Relaxed crystal structures

Ba3AgN (Pm-3m), relaxed in PBEsol:
{"group": "Pm-3m", "cell": {"a": 5.462}, "sites": [["Ba", "3c", 0, 0.5, 0.5], ["Ag", "1a", 0, 0, 0], ["N", "1b", 0.5, 0.5, 0.5]]}

Ca3NTe (Pm-3m), relaxed in r2SCAN:
{"group": "Pm-3m", "cell": {"a": 4.841}, "sites": [["Ca", "3c", 0, 0.5, 0.5], ["Te", "1a", 0, 0, 0], ["N", "1b", 0.5, 0.5, 0.5]]}

Ba3PbN (Pm-3m), relaxed in r2SCAN:
{"group": "Pm-3m", "cell": {"a": 5.558}, "sites": [["Ba", "3c", 0, 0.5, 0.5], ["Pb", "1a", 0, 0, 0], ["N", "1b", 0.5, 0.5, 0.5]]}

Sr3PbN (Pm-3m), relaxed in r2SCAN:
{"group": "Pm-3m", "cell": {"a": 5.254}, "sites": [["Sr", "3c", 0, 0.5, 0.5], ["Pb", "1a", 0, 0, 0], ["N", "1b", 0.5, 0.5, 0.5]]}

Sr3NTe (Pm-3m), relaxed in r2SCAN:
{"group": "Pm-3m", "cell": {"a": 5.198}, "sites": [["Sr", "3c", 0, 0.5, 0.5], ["Te", "1a", 0, 0, 0], ["N", "1b", 0.5, 0.5, 0.5]]}

Sr3NTe (Pm-3m), relaxed in PBEsol:
{"group": "Pm-3m", "cell": {"a": 5.142}, "sites": [["Sr", "3c", 0, 0.5, 0.5], ["Te", "1a", 0, 0, 0], ["N", "1b", 0.5, 0.5, 0.5]]}

Ba3SbN (Pm-3m), relaxed in r2SCAN:
{"group": "Pm-3m", "cell": {"a": 5.512}, "sites": [["Ba", "3c", 0, 0.5, 0.5], ["Sb", "1a", 0, 0, 0], ["N", "1b", 0.5, 0.5, 0.5]]}

La3SiN (Pm-3m), relaxed in r2SCAN:
{"group": "Pm-3m", "cell": {"a": 5.014}, "sites": [["La", "3c", 0, 0.5, 0.5], ["Si", "1a", 0, 0, 0], ["N", "1b", 0.5, 0.5, 0.5]]}

La3GeN (Pm-3m), relaxed in r2SCAN:
{"group": "Pm-3m", "cell": {"a": 5.025}, "sites": [["La", "3c", 0, 0.5, 0.5], ["Ge", "1a", 0, 0, 0], ["N", "1b", 0.5, 0.5, 0.5]]}

Ac3GeN (Pm-3m), relaxed in r2SCAN:
{"group": "Pm-3m", "cell": {"a": 5.252}, "sites": [["Ac", "3c", 0, 0.5, 0.5], ["Ge", "1a", 0, 0, 0], ["N", "1b", 0.5, 0.5, 0.5]]}
